Relaxed structures from a DFT study of SiH(NMe2)3 adsorbed on bare Pt(111)

They can include metastable forms and reference structures, such as a clean host or a free molecule. Learned potentials proposed many of the starting structures, and made any amorphous part.

A slab (C6H19N3Pt64Si), relaxed in r2SCAN+rVV10 with the first 32 atoms held:
93
Lattice="11.1024 0 0 -5.5512 9.615 0 0 0 28" pbc="T T F"
Pt 0 1.603 5
Pt 2.776 1.603 5
Pt 5.551 1.603 5
Pt 8.327 1.603 5
Pt -1.388 4.006 5
Pt 1.388 4.006 5
Pt 4.163 4.006 5
Pt 6.939 4.006 5
Pt -2.776 6.41 5
Pt 0 6.41 5
Pt 2.776 6.41 5
Pt 5.551 6.41 5
Pt -4.163 8.814 5
Pt -1.388 8.814 5
Pt 1.388 8.814 5
Pt 4.163 8.814 5
Pt 1.388 0.801 7.266
Pt 4.163 0.801 7.266
Pt 6.939 0.801 7.266
Pt 9.715 0.801 7.266
Pt 0 3.205 7.266
Pt 2.776 3.205 7.266
Pt 5.551 3.205 7.266
Pt 8.327 3.205 7.266
Pt -1.388 5.609 7.266
Pt 1.388 5.609 7.266
Pt 4.163 5.609 7.266
Pt 6.939 5.609 7.266
Pt -2.776 8.012 7.266
Pt 0 8.012 7.266
Pt 2.776 8.012 7.266
Pt 5.551 8.012 7.266
Pt 0 0 9.513
Pt 5.551 0.001 9.509
Pt -1.383 2.403 9.506
Pt 1.384 2.403 9.505
Pt 4.16 2.402 9.508
Pt 6.942 2.401 9.508
Pt -0.002 4.822 9.532
Pt 2.777 4.807 9.509
Pt 5.551 4.811 9.508
Pt 8.325 4.806 9.509
Pt -4.162 7.215 9.506
Pt -1.375 7.205 9.532
Pt 1.376 7.202 9.532
Pt 4.162 7.215 9.506
Pt -2.779 9.611 9.506
Pt 2.778 9.612 9.505
Pt -0.003 1.594 11.805
Pt 2.78 1.597 11.798
Pt 5.551 1.609 11.792
Pt 8.329 1.608 11.798
Pt -1.397 3.983 11.789
Pt 1.397 3.979 11.776
Pt 4.169 4.002 11.792
Pt 6.932 4.002 11.792
Pt -2.805 6.415 11.776
Pt 2.799 6.414 11.789
Pt 5.544 6.409 11.798
Pt -4.169 8.82 11.805
Pt -1.404 8.832 11.789
Pt 1.406 8.836 11.776
Pt 4.171 8.815 11.805
Pt -0.001 6.41 11.887
H 0.001 6.412 13.529
H 1.59 3.705 14.138
H -3.147 6.38 14.134
H 1.547 9.146 14.141
H -2.244 4.92 14.558
H 2.404 5.217 14.561
H -0.172 9.096 14.556
C 1.811 4.399 14.974
C -2.656 5.842 14.971
C 0.831 8.991 14.974
Si -0.006 6.412 15.19
H -0.585 3.147 15.27
H 3.111 7.542 15.28
H -2.545 8.543 15.261
N 0.589 4.88 15.592
N -1.63 6.661 15.589
N 1.022 7.693 15.594
H 6.546 0.177 15.704
H 2.421 3.854 15.704
H 7.669 5.586 15.7
C -0.249 3.8 16.088
C 2.375 7.506 16.095
C -2.148 7.928 16.081
H -1.12 4.2 16.606
H 2.461 6.552 16.613
H -1.368 8.483 16.6
H 0.326 3.191 16.793
H -2.964 7.736 16.785
H 2.612 8.308 16.801

A slab (C6H19N3Pt64Si), relaxed in r2SCAN+rVV10 with the first 32 atoms held:
93
Lattice="11.1024 0 0 -5.5512 9.615 0 0 0 28" pbc="T T F"
Pt 0 1.603 5
Pt 2.776 1.603 5
Pt 5.551 1.603 5
Pt 8.327 1.603 5
Pt -1.388 4.006 5
Pt 1.388 4.006 5
Pt 4.163 4.006 5
Pt 6.939 4.006 5
Pt -2.776 6.41 5
Pt 0 6.41 5
Pt 2.776 6.41 5
Pt 5.551 6.41 5
Pt -4.163 8.814 5
Pt -1.388 8.814 5
Pt 1.388 8.814 5
Pt 4.163 8.814 5
Pt 1.388 0.801 7.266
Pt 4.163 0.801 7.266
Pt 6.939 0.801 7.266
Pt 9.715 0.801 7.266
Pt 0 3.205 7.266
Pt 2.776 3.205 7.266
Pt 5.551 3.205 7.266
Pt 8.327 3.205 7.266
Pt -1.388 5.609 7.266
Pt 1.388 5.609 7.266
Pt 4.163 5.609 7.266
Pt 6.939 5.609 7.266
Pt -2.776 8.012 7.266
Pt 0 8.012 7.266
Pt 2.776 8.012 7.266
Pt 5.551 8.012 7.266
Pt -0.006 0.016 9.497
Pt 2.772 0.001 9.498
Pt 5.554 0 9.493
Pt 8.336 0.027 9.502
Pt 1.382 2.405 9.492
Pt 4.161 2.405 9.501
Pt 6.946 2.406 9.507
Pt 2.773 4.817 9.496
Pt 5.557 4.814 9.502
Pt -4.129 7.202 9.543
Pt 1.359 7.203 9.53
Pt 4.166 7.235 9.479
Pt -1.391 2.457 9.565
Pt -2.768 4.818 9.568
Pt -0.02 4.816 9.566
Pt -1.385 7.191 9.606
Pt 0.015 1.607 11.795
Pt 2.769 1.618 11.799
Pt 5.524 1.606 11.788
Pt 8.328 1.568 11.836
Pt 1.42 3.984 11.76
Pt 4.15 4.014 11.785
Pt 6.862 4.003 11.787
Pt 2.826 6.437 11.768
Pt 5.506 6.436 11.778
Pt 4.168 8.839 11.806
Pt -4.188 8.86 11.786
Pt -1.392 8.876 11.775
Pt 1.406 8.852 11.773
Pt -2.862 6.477 11.937
Pt 0.097 6.468 11.934
Pt -1.349 4.068 12.017
H 8.267 3.142 12.681
Si -1.333 5.248 13.97
N -2.822 6.308 14.124
N 0.154 6.306 14.111
H 1.243 4.47 14.226
H -2.225 8.347 14.238
H 7.135 4.513 14.307
H 2.224 5.943 14.33
H -0.379 8.357 14.287
H -1.02 2.413 14.366
H 6.207 6.02 14.375
C 1.277 5.485 14.631
H -3.906 8.03 14.61
H 1.294 7.977 14.642
C 7.14 5.537 14.68
C -2.889 7.651 14.739
C 0.266 7.626 14.762
C -1.088 2.81 15.38
N -1.34 4.237 15.356
H 1.212 5.443 15.724
H 7.212 5.526 15.773
H 0.037 7.543 15.832
H -2.66 7.597 15.81
H 9.207 2.279 15.902
H -0.144 2.587 15.898
H -1.554 5.893 16.64
C -1.4 4.812 16.683
H -0.473 4.63 17.244
H -2.225 4.381 17.267

A slab (C6H19N3Pt64Si), relaxed in rev-vdW-DF2 with the first 32 atoms held:
93
Lattice="11.1835 0 0 -5.5917 9.6852 0 0 0 28.2044" pbc="T T F"
Pt 0 1.615 5.037
Pt 2.796 1.615 5.037
Pt 5.591 1.615 5.037
Pt 8.388 1.615 5.037
Pt -1.398 4.035 5.037
Pt 1.398 4.035 5.037
Pt 4.193 4.035 5.037
Pt 6.99 4.035 5.037
Pt -2.796 6.457 5.037
Pt 0 6.457 5.037
Pt 2.796 6.457 5.037
Pt 5.592 6.457 5.037
Pt -4.193 8.878 5.037
Pt -1.398 8.878 5.037
Pt 1.398 8.878 5.037
Pt 4.193 8.878 5.037
Pt 1.398 0.807 7.319
Pt 4.193 0.807 7.319
Pt 6.99 0.807 7.319
Pt 9.786 0.807 7.319
Pt 0 3.228 7.319
Pt 2.796 3.228 7.319
Pt 5.592 3.228 7.319
Pt 8.388 3.228 7.319
Pt -1.398 5.65 7.319
Pt 1.398 5.65 7.319
Pt 4.193 5.65 7.319
Pt 6.99 5.65 7.319
Pt -2.796 8.07 7.319
Pt 0 8.07 7.319
Pt 2.796 8.07 7.319
Pt 5.592 8.07 7.319
Pt 0 0 9.582
Pt 5.591 0.001 9.577
Pt -1.394 2.42 9.575
Pt 1.394 2.421 9.575
Pt 4.191 2.42 9.576
Pt 6.992 2.419 9.576
Pt 2.797 4.842 9.577
Pt 5.592 4.846 9.576
Pt 8.387 4.842 9.577
Pt -0.001 4.857 9.6
Pt -4.192 7.267 9.575
Pt -1.384 7.257 9.6
Pt 1.386 7.255 9.6
Pt 4.192 7.268 9.575
Pt -2.799 9.682 9.575
Pt 2.798 9.682 9.575
Pt -0.002 1.607 11.887
Pt 2.799 1.609 11.88
Pt 5.591 1.621 11.873
Pt 8.39 1.62 11.88
Pt -1.405 4.015 11.87
Pt 1.408 4.01 11.862
Pt 4.2 4.032 11.873
Pt 6.984 4.031 11.873
Pt -2.823 6.461 11.862
Pt 2.817 6.461 11.87
Pt 5.586 6.456 11.88
Pt -4.199 8.883 11.887
Pt -1.412 8.894 11.87
Pt 1.415 8.899 11.862
Pt 4.2 8.88 11.887
Pt 0 6.457 11.98
H -0.002 6.458 13.656
H 1.696 3.826 14.255
H -3.131 6.305 14.256
H 1.43 9.241 14.254
H -2.192 4.861 14.708
H 2.476 5.361 14.708
H -0.289 9.153 14.709
C 1.904 4.513 15.112
C -2.639 5.78 15.112
C 0.732 9.08 15.112
Si -0.002 6.457 15.331
H -0.435 3.149 15.491
H 3.08 7.735 15.494
H -2.65 8.487 15.493
H 6.483 0.219 15.83
H 2.539 3.966 15.831
N 0.673 4.95 15.751
H 7.753 5.504 15.832
N -1.644 6.627 15.752
N 0.966 7.795 15.752
C -0.113 3.845 16.29
C 2.316 7.667 16.292
C -2.208 7.86 16.291
H -0.998 4.223 16.816
H 2.429 6.711 16.819
H -1.438 8.437 16.817
H 0.503 3.275 17.006
H -3.009 7.611 17.008
H 2.501 8.485 17.009

A slab (C6H19N3Pt64Si), relaxed in vdW-DF2 with the first 32 atoms held:
93
Lattice="11.6431 0 0 -5.8215 10.0832 0 0 0 29.3636" pbc="T T F"
Pt 0 1.681 5.243
Pt 2.911 1.681 5.243
Pt 5.821 1.681 5.243
Pt 8.732 1.681 5.243
Pt -1.456 4.201 5.243
Pt 1.456 4.201 5.243
Pt 4.366 4.201 5.243
Pt 7.277 4.201 5.243
Pt -2.911 6.722 5.243
Pt 0 6.722 5.243
Pt 2.911 6.722 5.243
Pt 5.821 6.722 5.243
Pt -4.366 9.243 5.243
Pt -1.456 9.243 5.243
Pt 1.456 9.243 5.243
Pt 4.366 9.243 5.243
Pt 1.456 0.84 7.62
Pt 4.366 0.84 7.62
Pt 7.277 0.84 7.62
Pt 10.188 0.84 7.62
Pt 0 3.361 7.62
Pt 2.911 3.361 7.62
Pt 5.821 3.361 7.62
Pt 8.732 3.361 7.62
Pt -1.456 5.882 7.62
Pt 1.456 5.882 7.62
Pt 4.366 5.882 7.62
Pt 7.277 5.882 7.62
Pt -2.911 8.402 7.62
Pt 0 8.402 7.62
Pt 2.911 8.402 7.62
Pt 5.821 8.402 7.62
Pt 0.001 0 9.978
Pt 5.821 0 9.967
Pt -1.446 2.522 9.965
Pt 1.45 2.519 9.963
Pt 4.361 2.519 9.967
Pt 7.282 2.517 9.967
Pt -2.91 5.04 9.967
Pt 2.912 5.043 9.967
Pt 5.823 5.047 9.967
Pt -0.002 5.067 10.009
Pt 1.436 7.547 10.008
Pt -4.363 7.569 9.964
Pt -1.431 7.552 10.009
Pt 4.362 7.569 9.966
Pt -2.913 10.075 9.965
Pt 2.916 10.079 9.963
Pt 1.469 4.163 12.341
Pt -2.948 6.731 12.343
Pt 1.484 9.273 12.341
Pt 0 1.67 12.392
Pt 2.915 1.675 12.379
Pt 5.823 1.69 12.368
Pt 8.738 1.686 12.379
Pt -1.464 4.17 12.364
Pt 4.376 4.197 12.367
Pt 7.271 4.197 12.368
Pt 2.946 6.729 12.363
Pt 5.817 6.723 12.38
Pt 4.378 9.247 12.392
Pt -4.372 9.25 12.393
Pt -1.476 9.268 12.364
Pt 0.003 6.722 12.534
H 0.011 6.723 14.271
H 1.934 4.086 15.017
H -3.225 6.384 15.019
H 1.337 9.706 15.012
H -2.134 5.026 15.316
H 2.563 5.711 15.308
H -0.383 9.438 15.315
C 2.073 4.862 15.785
C -2.624 5.877 15.789
C 0.601 9.437 15.784
Si 0.017 6.725 15.938
H -0.209 3.367 16.231
H 3.04 8.208 16.214
H -2.776 8.602 16.231
N 0.782 5.256 16.384
N -1.637 6.798 16.387
N 0.909 8.122 16.381
H 6.44 0.129 16.559
H 2.739 4.463 16.559
H 8.339 5.503 16.563
C 0.069 4.113 16.988
C -2.269 7.989 16.989
C 2.259 8.075 16.976
H -0.83 4.453 17.5
H 2.417 7.127 17.487
H -1.524 8.598 17.499
H 0.722 3.626 17.72
H -3.017 7.669 17.722
H 2.359 8.884 17.707

A slab (C6H19N3Pt64Si), relaxed in rev-vdW-DF2 with the first 32 atoms held:
93
Lattice="11.1835 0 0 -5.5917 9.6852 0 0 0 28.2044" pbc="T T F"
Pt 0 1.615 5.037
Pt 2.796 1.615 5.037
Pt 5.591 1.615 5.037
Pt 8.388 1.615 5.037
Pt -1.398 4.035 5.037
Pt 1.398 4.035 5.037
Pt 4.193 4.035 5.037
Pt 6.99 4.035 5.037
Pt -2.796 6.457 5.037
Pt 0 6.457 5.037
Pt 2.796 6.457 5.037
Pt 5.592 6.457 5.037
Pt -4.193 8.878 5.037
Pt -1.398 8.878 5.037
Pt 1.398 8.878 5.037
Pt 4.193 8.878 5.037
Pt 1.398 0.807 7.319
Pt 4.193 0.807 7.319
Pt 6.99 0.807 7.319
Pt 9.786 0.807 7.319
Pt 0 3.228 7.319
Pt 2.796 3.228 7.319
Pt 5.592 3.228 7.319
Pt 8.388 3.228 7.319
Pt -1.398 5.65 7.319
Pt 1.398 5.65 7.319
Pt 4.193 5.65 7.319
Pt 6.99 5.65 7.319
Pt -2.796 8.07 7.319
Pt 0 8.07 7.319
Pt 2.796 8.07 7.319
Pt 5.592 8.07 7.319
Pt 4.196 7.287 9.549
Pt -0.006 0.015 9.566
Pt 2.793 0 9.567
Pt 8.396 0.023 9.57
Pt 1.392 2.422 9.561
Pt 4.191 2.422 9.57
Pt 6.996 2.421 9.574
Pt -1.401 2.472 9.632
Pt 5.595 4.848 9.569
Pt -2.788 4.852 9.633
Pt -0.019 4.852 9.633
Pt 2.792 4.85 9.564
Pt -4.162 7.254 9.609
Pt 1.37 7.255 9.598
Pt 0.001 9.684 9.563
Pt -1.396 7.242 9.671
Pt 1.43 4.011 11.843
Pt 2.845 6.48 11.848
Pt 0.015 1.616 11.877
Pt 2.79 1.626 11.882
Pt 5.565 1.613 11.871
Pt 8.388 1.576 11.914
Pt 4.18 4.04 11.868
Pt 6.912 4.028 11.862
Pt 5.548 6.479 11.858
Pt -4.217 8.919 11.867
Pt -1.403 8.935 11.859
Pt 1.416 8.913 11.855
Pt 4.199 8.9 11.886
Pt -2.881 6.517 12.018
Pt 0.095 6.513 12.017
Pt -1.357 4.098 12.095
H 8.332 3.165 12.765
Si -1.339 5.272 14.074
N -2.847 6.328 14.23
N 0.152 6.347 14.221
H 1.269 4.517 14.325
H 7.206 4.509 14.394
H 2.235 6.013 14.441
H -2.266 8.381 14.358
H -0.42 8.399 14.393
H -1.049 2.422 14.457
H 6.255 6.015 14.476
C 1.287 5.537 14.741
H -3.955 8.043 14.734
C 7.2 5.538 14.779
H 1.272 8.046 14.752
C -2.927 7.669 14.858
C 0.242 7.674 14.873
C -1.132 2.813 15.48
N -1.335 4.252 15.468
H 1.225 5.486 15.842
H 7.269 5.515 15.881
H -2.694 7.609 15.936
H 9.208 2.298 15.98
H -0.202 2.55 16.023
H 0.014 7.589 15.951
C -1.392 4.822 16.802
H -1.523 5.914 16.768
H -2.236 4.401 17.383
H -0.465 4.613 17.372

A slab (C6H19N3Pt64Si), relaxed in vdW-DF2 with the first 32 atoms held:
93
Lattice="11.6431 0 0 -5.8215 10.0832 0 0 0 29.3636" pbc="T T F"
Pt 0 1.681 5.243
Pt 2.911 1.681 5.243
Pt 5.821 1.681 5.243
Pt 8.732 1.681 5.243
Pt -1.456 4.201 5.243
Pt 1.456 4.201 5.243
Pt 4.366 4.201 5.243
Pt 7.277 4.201 5.243
Pt -2.911 6.722 5.243
Pt 0 6.722 5.243
Pt 2.911 6.722 5.243
Pt 5.821 6.722 5.243
Pt -4.366 9.243 5.243
Pt -1.456 9.243 5.243
Pt 1.456 9.243 5.243
Pt 4.366 9.243 5.243
Pt 1.456 0.84 7.62
Pt 4.366 0.84 7.62
Pt 7.277 0.84 7.62
Pt 10.188 0.84 7.62
Pt 0 3.361 7.62
Pt 2.911 3.361 7.62
Pt 5.821 3.361 7.62
Pt 8.732 3.361 7.62
Pt -1.456 5.882 7.62
Pt 1.456 5.882 7.62
Pt 4.366 5.882 7.62
Pt 7.277 5.882 7.62
Pt -2.911 8.402 7.62
Pt 0 8.402 7.62
Pt 2.911 8.402 7.62
Pt 5.821 8.402 7.62
Pt 5.825 0.009 9.948
Pt 1.443 2.533 9.944
Pt 4.369 7.612 9.931
Pt -0.011 0.033 9.956
Pt 2.903 0.009 9.954
Pt 8.745 0.047 9.962
Pt 4.361 2.536 9.957
Pt 7.287 2.536 9.963
Pt -1.461 2.611 10.049
Pt -2.896 5.063 10.039
Pt -0.034 5.062 10.037
Pt 2.9 5.071 9.951
Pt 5.824 5.07 9.953
Pt -4.309 7.558 10.026
Pt 1.402 7.56 10.01
Pt -1.454 7.546 10.088
Pt 1.484 4.2 12.317
Pt 7.164 4.228 12.337
Pt 2.986 6.801 12.339
Pt -1.466 9.349 12.339
Pt 0.01 1.728 12.376
Pt 2.895 1.733 12.378
Pt 5.779 1.715 12.361
Pt 8.739 1.683 12.423
Pt 4.337 4.244 12.361
Pt 5.748 6.792 12.356
Pt -4.408 9.343 12.373
Pt 1.482 9.339 12.354
Pt 4.37 9.325 12.399
Pt -3.064 6.849 12.531
Pt 0.162 6.838 12.529
Pt -1.396 4.399 12.699
H 8.684 3.356 13.144
Si -1.392 5.51 14.747
N -2.919 6.571 14.871
N 0.117 6.594 14.857
H 1.283 4.782 14.956
H 7.559 4.76 15.01
H -2.344 8.632 15.03
H -0.461 8.652 15.049
H -1.185 2.636 15.128
H 2.213 6.281 15.087
H 6.633 6.262 15.134
C 1.285 5.787 15.377
C 7.564 5.769 15.417
H -4.016 8.292 15.428
H 1.218 8.31 15.42
C -2.994 7.922 15.525
C 0.198 7.938 15.525
C -1.224 3.018 16.145
N -1.384 4.482 16.148
H 1.228 5.724 16.469
H 7.634 5.718 16.509
H -2.741 7.854 16.59
H -0.04 7.851 16.593
H 9.578 2.537 16.663
H -0.297 2.726 16.658
C -1.413 5.039 17.51
H -1.513 6.125 17.493
H -2.256 4.632 18.084
H -0.491 4.796 18.058
